Relaxed surfaces of Sb7Na22S31 (P2)

Miller indices refer to the conventional cell with roughly a = 14.2 Å, b = 14.7 Å, c = 7.1 Å, beta = 89.3°. A slab's termination, or an adsorbate's site, needn't be the most stable one. Unless it was free, the lattice is the bulk crystal's, which may come from another functional.

A (010) slab (44 Na, 62 S and 14 Sb atoms), relaxed in r2SCAN with the first 46 atoms held:
120
Lattice="14.1886 0 0 0.0213 14.2654 0 0 0 28.3869" pbc="T T F"
Na 3.558 7.133 11.76
Na 10.652 7.133 11.76
Na 3.348 3.606 12.329
Na 10.442 3.606 12.329
Na 3.768 10.659 12.329
Na 10.862 10.659 12.329
Sb 0.011 7.133 12.379
Sb 7.105 7.133 12.379
S 0 0 12.489
S 7.094 0 12.489
Na 7 3.688 12.924
Na 14.094 3.688 12.924
Na 0.115 10.577 12.924
Na 7.21 10.577 12.924
S 1.139 1.19 13.627
S 8.233 1.19 13.627
S 5.977 13.076 13.627
S 13.071 13.076 13.627
S 5.578 5.965 13.72
S 12.672 5.965 13.72
S 1.538 8.3 13.72
S 8.632 8.3 13.72
S 5.002 2.339 14.535
S 12.096 2.339 14.535
S 2.114 11.927 14.535
S 9.208 11.927 14.535
S 1.99 4.736 14.666
S 9.085 4.736 14.666
S 5.125 9.529 14.666
S 12.219 9.529 14.666
Na 3.547 0 15.2
Na 10.641 0 15.2
Na 3.558 7.133 15.468
Na 10.652 7.133 15.468
Sb 3.526 3.509 15.939
Sb 10.621 3.509 15.939
Sb 3.589 10.757 15.939
Sb 10.684 10.757 15.939
Na 0.011 7.133 16.023
Na 7.105 7.133 16.023
Na 0 0 16.125
Na 7.094 0 16.125
Na 7.084 3.532 16.593
Na 14.178 3.532 16.593
Na 0.031 10.733 16.593
Na 7.126 10.733 16.593
S 4.722 2.271 7.433
S 11.816 2.271 7.433
S 2.394 11.994 7.433
S 9.488 11.994 7.433
S 1.869 5.041 7.466
S 8.963 5.041 7.466
S 5.247 9.224 7.466
S 12.341 9.224 7.466
Na 3.558 7.133 8.238
Na 10.652 7.133 8.238
Na 3.547 0 8.694
Na 10.641 0 8.694
Na 6.936 3.438 8.711
Na 14.03 3.438 8.711
Sb 3.336 3.649 8.662
Sb 10.43 3.649 8.662
Sb 3.779 10.616 8.662
Sb 10.874 10.616 8.662
Na 0.18 10.828 8.711
Na 7.274 10.828 8.711
Na 0.011 7.133 8.943
Na 7.105 7.133 8.943
S 4.784 5.045 9.953
S 11.878 5.045 9.953
S 2.332 9.22 9.953
S 9.426 9.22 9.953
S 2.111 2.255 10.12
S 9.206 2.255 10.12
S 5.004 12.011 10.12
S 12.098 12.011 10.12
S 1.181 5.58 11.114
S 8.275 5.58 11.114
S 5.934 8.686 11.114
S 13.029 8.686 11.114
S 2.312 1.929 17.183
S 9.407 1.929 17.183
S 4.803 12.337 17.183
S 11.897 12.337 17.183
S 4.718 4.954 17.346
S 11.812 4.954 17.346
S 2.398 9.311 17.346
S 9.492 9.311 17.346
S 5.825 1.506 18.493
S 12.919 1.506 18.493
S 1.227 5.609 18.517
S 8.321 5.609 18.517
S 5.888 8.656 18.517
S 12.983 8.656 18.517
S 1.291 12.759 18.493
S 8.385 12.759 18.493
Na 3.547 0 19.214
Na 10.641 0 19.214
Na 3.558 7.133 19.315
Na 10.652 7.133 19.315
Na 3.246 3.481 19.365
Na 10.34 3.481 19.365
Na 3.869 10.785 19.365
Na 10.964 10.785 19.365
Sb 0 0 19.818
Sb 7.094 0 19.818
Sb 0.011 7.133 19.884
Sb 7.105 7.133 19.884
Na 6.924 3.578 20.193
Na 14.019 3.578 20.193
Na 0.191 10.687 20.193
Na 7.286 10.687 20.193
S 1.51 1.35 20.986
S 8.604 1.35 20.986
S 5.606 12.915 20.986
S 12.7 12.915 20.986
S 5.539 5.876 21.06
S 12.634 5.876 21.06
S 1.576 8.389 21.06
S 8.67 8.389 21.06

A (010) slab (44 Na, 62 S and 14 Sb atoms), relaxed in r2SCAN with the first 48 atoms held:
120
Lattice="14.1886 0 0 0.0213 14.2654 0 0 0 28.5291" pbc="T T F"
Na 3.547 0 11.557
Na 10.641 0 11.557
Na 3.558 7.133 11.826
Na 10.652 7.133 11.826
Sb 3.526 3.509 12.297
Sb 10.621 3.509 12.297
Sb 3.589 10.757 12.297
Sb 10.684 10.757 12.297
Na 0.011 7.133 12.381
Na 7.105 7.133 12.381
Na 0 0 12.482
Na 7.094 0 12.482
Na 7.084 3.532 12.951
Na 14.178 3.532 12.951
Na 0.031 10.733 12.951
Na 7.126 10.733 12.951
S 2.326 1.956 13.558
S 9.42 1.956 13.558
S 4.79 12.31 13.558
S 11.884 12.31 13.558
S 4.726 4.989 13.657
S 11.82 4.989 13.657
S 2.389 9.276 13.657
S 9.484 9.276 13.657
S 5.885 1.509 14.725
S 12.979 1.509 14.725
S 1.222 5.64 14.68
S 8.316 5.64 14.68
S 5.894 8.625 14.68
S 12.988 8.625 14.68
S 1.231 12.756 14.725
S 8.325 12.756 14.725
Na 3.547 0 15.444
Na 10.641 0 15.444
Na 3.558 7.133 15.476
Na 10.652 7.133 15.476
Na 3.479 3.442 16.028
Na 10.573 3.442 16.028
Sb 0.011 7.133 16.025
Sb 7.105 7.133 16.025
Na 3.637 10.824 16.028
Na 10.731 10.824 16.028
Sb 0 0 16.084
Sb 7.094 0 16.084
Na 7.054 3.544 16.556
Na 14.148 3.544 16.556
Na 0.062 10.721 16.556
Na 7.156 10.721 16.556
S 1.226 5.522 7.327
S 8.321 5.522 7.327
S 5.889 8.743 7.327
S 12.984 8.743 7.327
Na 3.558 7.133 8.143
Na 10.652 7.133 8.143
Sb 0.011 7.133 8.524
Sb 7.105 7.133 8.524
S 0 0 8.597
S 7.094 0 8.597
Na 3.063 3.437 8.907
Na 10.158 3.437 8.907
Na 4.052 10.829 8.907
Na 11.146 10.829 8.907
Na 6.966 3.68 9.383
Na 14.06 3.68 9.383
Na 0.15 10.586 9.383
Na 7.244 10.586 9.383
S 1.176 1.185 9.77
S 8.271 1.185 9.77
S 5.523 5.963 9.831
S 12.617 5.963 9.831
S 1.593 8.302 9.831
S 8.687 8.302 9.831
S 5.939 13.081 9.77
S 13.034 13.081 9.77
S 4.935 2.341 10.81
S 12.03 2.341 10.81
S 2.18 11.925 10.81
S 9.274 11.925 10.81
S 1.965 4.771 11.051
S 9.059 4.771 11.051
S 5.151 9.495 11.051
S 12.245 9.495 11.051
S 1.575 1.266 17.248
S 8.669 1.266 17.248
S 5.541 13 17.248
S 12.635 13 17.248
S 5.574 5.899 17.262
S 12.668 5.899 17.262
S 1.542 8.366 17.262
S 8.636 8.366 17.262
S 4.972 2.372 18.294
S 12.067 2.372 18.294
S 2.143 11.894 18.294
S 9.237 11.894 18.294
S 2.031 4.865 18.529
S 9.125 4.865 18.529
S 5.085 9.401 18.529
S 12.179 9.401 18.529
Na 3.558 7.133 19.335
Na 10.652 7.133 19.335
Na 3.547 0 19.372
Na 10.641 0 19.372
Na 0.011 7.133 19.506
Na 7.105 7.133 19.506
Sb 3.653 3.651 19.776
Sb 10.747 3.651 19.776
Sb 3.463 10.614 19.776
Sb 10.557 10.614 19.776
Na 0.111 3.182 20.061
Na 7.205 3.182 20.061
Na 7.005 11.084 20.061
Na 14.099 11.084 20.061
S 5.091 5.142 20.862
S 12.185 5.142 20.862
S 2.024 9.123 20.862
S 9.119 9.123 20.862
S 2.527 2.156 21.128
S 9.621 2.156 21.128
S 4.588 12.11 21.128
S 11.683 12.11 21.128

A (100) slab (44 Na, 62 S and 14 Sb atoms), relaxed in r2SCAN with the first 48 atoms held:
120
Lattice="14.1886 0 0 7.0943 14.6218 0 0 0 28.639" pbc="T T F"
Na 3.558 0.602 12.587
Na 10.652 0.602 12.587
Na 7.105 3.643 12.587
Na 14.199 3.643 12.587
Na 3.558 4.233 12.587
Na 10.652 4.233 12.587
Sb 7.105 7.316 12.587
Sb 14.199 7.316 12.587
Na 10.652 7.866 12.587
Na 17.746 7.866 12.587
Na 7.105 10.961 12.587
Na 14.199 10.961 12.587
Na 10.652 11.516 12.587
Na 17.746 11.516 12.587
Sb 7.105 14.605 12.587
Sb 14.199 14.605 12.587
S 8.611 6.007 13.813
S 15.705 6.007 13.813
S 8.632 13.265 13.755
S 15.726 13.265 13.755
S 5.923 1.31 14.111
S 13.018 1.31 14.111
S 5.894 8.661 14.08
S 12.988 8.661 14.08
S 9.484 9.685 14.731
S 16.578 9.685 14.731
S 2.281 2.267 14.755
S 9.375 2.267 14.755
S 5.068 4.943 14.9
S 12.162 4.943 14.9
S 12.219 12.318 14.983
S 19.314 12.318 14.983
Na 7.21 14.06 16.031
Na 14.304 14.06 16.031
Na 3.768 0.034 16.113
Na 10.862 0.034 16.113
Sb 3.603 3.608 16.165
Sb 10.697 3.608 16.165
Na 7.156 6.785 16.175
Na 14.251 6.785 16.175
Na 7.126 10.391 16.188
Na 14.22 10.391 16.188
Sb 10.684 11.045 16.211
Sb 17.778 11.045 16.211
Na 7.085 3.344 16.304
Na 14.179 3.344 16.304
Na 3.637 7.314 16.278
Na 10.731 7.314 16.278
S 2.378 2.13 7.608
S 9.472 2.13 7.608
S 9.472 9.431 7.579
S 16.566 9.431 7.579
S 12.189 12.327 7.747
S 19.283 12.327 7.747
S 5.093 5.017 7.769
S 12.187 5.017 7.769
Na 7.162 3.207 8.945
Na 14.257 3.207 8.945
Sb 3.592 3.625 8.899
Sb 10.686 3.625 8.899
Na 7.171 10.512 8.923
Na 14.265 10.512 8.923
Sb 10.691 10.925 8.869
Sb 17.786 10.925 8.869
Na 3.571 7.3 9.137
Na 10.665 7.3 9.137
Na 7.078 6.669 9.161
Na 14.172 6.669 9.161
Na 7.068 13.946 9.164
Na 14.163 13.946 9.164
Na 10.658 14.605 9.15
Na 17.752 14.605 9.15
S 9.165 4.996 10.101
S 16.259 4.996 10.101
S 9.174 12.291 10.079
S 16.268 12.291 10.079
S 4.855 9.65 10.416
S 11.949 9.65 10.416
S 4.845 2.358 10.457
S 11.939 2.358 10.457
S 1.209 1.284 11.054
S 8.303 1.284 11.054
S 8.324 8.624 11.077
S 15.419 8.624 11.077
S 5.586 5.986 11.4
S 12.68 5.986 11.4
S 12.666 13.278 11.411
S 19.76 13.278 11.411
S 9.207 4.956 17.346
S 16.301 4.956 17.346
S 9.225 12.488 17.365
S 16.319 12.488 17.365
S 4.763 2.229 17.653
S 11.857 2.229 17.653
S 4.8 9.865 17.819
S 11.894 9.865 17.819
S 8.428 8.576 18.123
S 15.522 8.576 18.123
S 5.644 6.055 18.54
S 12.738 6.055 18.54
S 13.252 13.399 18.806
S 20.346 13.399 18.806
Na 7.233 10.772 19.489
Na 14.327 10.772 19.489
Na 3.572 4.427 19.62
Na 10.666 4.427 19.62
Na 10.85 12.026 19.602
Na 17.945 12.026 19.602
Sb 7.227 7.32 19.77
Sb 14.321 7.32 19.77
Na 10.785 7.902 19.787
Na 17.879 7.902 19.787
S 7.536 14.167 20.061
S 14.631 14.167 20.061
S 8.842 6.186 20.987
S 15.936 6.186 20.987
S 6.034 8.839 21.072
S 13.128 8.839 21.072
S 8.46 12.775 21.128
S 15.554 12.775 21.128

A (011) slab (44 Na, 62 S and 14 Sb atoms), relaxed in r2SCAN with the first 56 atoms held:
120
Lattice="14.2654 0 0 -0.0106 16.252 0 0 0 29.2445" pbc="T T F"
S 4.75 11.265 11.837
S 11.94 11.098 11.881
Na 7.149 7.968 11.975
Na 3.622 8.569 12.039
Sb 7.154 0.379 12.236
Sb 0.021 0.432 12.261
Na 3.566 0.877 12.426
S 4.982 5.912 12.401
S 12.188 5.979 12.364
Na 10.675 8.39 12.408
Na 10.742 0.837 12.509
S 5.653 14.892 12.74
S 12.769 14.933 12.759
S 1.97 13.398 13.249
S 9.291 13.463 13.339
Na 0.016 11.063 13.477
Na 7.149 11.305 13.594
Na 7.154 3.684 13.839
S 8.676 6.3 13.793
Sb 3.525 11.74 13.776
Sb 10.772 11.717 13.823
Na 10.871 3.964 13.947
Na 3.437 3.942 13.993
S 1.289 0.82 14.185
S 8.382 0.9 14.16
S 2.357 9.831 14.492
S 5.984 8.849 14.649
S 9.547 9.9 14.651
S 13.095 8.596 14.958
S 4.844 1.624 15.107
S 11.956 1.582 15.171
Na 0.016 14.56 15.173
Na 7.149 14.589 15.187
Sb 7.154 6.977 15.437
S 5.007 12.44 15.447
Na 3.458 15.117 15.362
S 0.021 7.076 15.485
S 12.328 12.329 15.452
Na 10.84 15.053 15.495
Na 3.709 7.511 15.585
Na 10.598 7.424 15.764
S 5.631 5.267 15.923
S 9.325 3.933 16.479
S 2.12 3.945 16.555
Na 7.159 1.605 16.773
Na 0.026 1.753 16.845
S 8.645 12.854 16.94
Sb 3.581 2.185 17.01
S 1.212 7.603 17.004
Na 7.154 10.255 17.028
S 1.529 12.894 16.961
Sb 10.737 2.15 17.082
Na 0.021 10.347 17.072
Na 3.553 10.775 17.263
Na 10.754 10.761 17.29
S 8.324 7.517 17.394
S 8.457 9.79 7.156
Na 3.727 7.188 7.931
Na 7.593 7.264 8.043
S 5.783 12.453 8.391
S 12.764 11.927 8.609
S 5.014 4.933 8.694
S 11.926 4.686 8.756
Sb 7.055 10.55 8.836
S 14.075 10.49 9.007
Na 10.484 9.928 9.159
S 5.591 8.728 9.342
Na 3.737 10.808 9.257
Na 10.969 2.164 9.476
S 2.119 7.003 10.109
S 9.358 7.22 10.154
S 1.22 11.067 10.329
Na 6.993 4.512 10.585
Sb 3.624 5.253 10.586
Sb 10.756 5.354 10.633
S 1.445 15.907 10.554
S 8.712 15.921 10.589
Na 14.212 4.708 10.707
S 8.382 10.941 10.746
Na 7.125 13.473 10.74
Na 0.004 13.504 10.887
Na 10.678 13.701 11.033
Na 3.545 13.987 11.048
S 2.37 3.461 11.346
S 9.429 3.542 11.372
S 12.942 2.175 11.486
S 5.878 2.185 11.567
S 2.285 0.33 17.586
S 5.926 15.402 17.62
S 9.56 0.339 17.936
S 12.993 15.243 18.042
Na 7.144 4.889 18.207
S 11.942 7.943 18.263
S 4.786 8.114 18.291
Na 3.504 5.327 18.534
Sb 7.157 13.686 18.591
S 5.092 2.869 18.677
S 12.253 2.968 18.675
Na 10.764 5.358 18.66
Sb 0.104 13.469 18.749
Na 3.544 14.473 18.782
Na 10.625 13.602 18.906
S 12.792 11.759 19.124
S 5.593 11.982 19.122
S 1.844 10.06 19.687
S 9.325 10.232 19.779
Na 11.668 0.601 19.875
Na 0.013 7.666 19.921
Na 7.143 8.252 20.02
Sb 3.522 8.48 20.249
Sb 10.722 8.383 20.26
S 8.351 14.076 20.545
S 9.337 6.559 20.743
S 1.368 13.799 20.684
S 2.466 6.523 20.857
Na 3.469 11.799 21.031
Na 7.352 11.487 21.248
Na 13.956 10.882 21.376
S 4.976 9.448 21.812
S 12.361 8.678 21.878
